Relaxed crystal structures

AlWCl8 (Cmcm), relaxed in r2SCAN+U+rVV10:
{"group": "Cmcm", "cell": {"a": 7.611, "b": 16.92, "c": 8.154}, "sites": [["Al", "4c", 0, 0.1839, 0.25], ["W", "4c", 0, 0.3874, 0.25], ["Cl", "8f", 0, 0.1186, 0.0321], ["Cl", "8f", 0, 0.3673, 0.5245], ["Cl", "8g", 0.2197, 0.2707, 0.25], ["Cl", "8g", 0.2176, 0.4775, 0.25]]}

WCl4 (P-1), relaxed in r2SCAN+U+rVV10:
{"group": "P-1", "cell": {"a": 3.667, "b": 5.723, "c": 5.894, "alpha": 88.89, "beta": 89.06, "gamma": 88.95}, "sites": [["W", "1a", 0, 0, 0], ["Cl", "2i", 0.0002, 0.2686, 0.7015], ["Cl", "2i", 0.4979, 0.2138, 0.1801]]}

CsW2Cl7 (I4/mmm), relaxed in r2SCAN+U+rVV10:
{"group": "I4/mmm", "cell": {"a": 4.988, "c": 19.943}, "sites": [["Cs", "2b", 0, 0, 0.5], ["W", "4e", 0, 0, 0.134], ["Cl", "2a", 0, 0, 0], ["Cl", "4e", 0, 0, 0.2492], ["Cl", "8g", 0, 0.5, 0.1213]]}
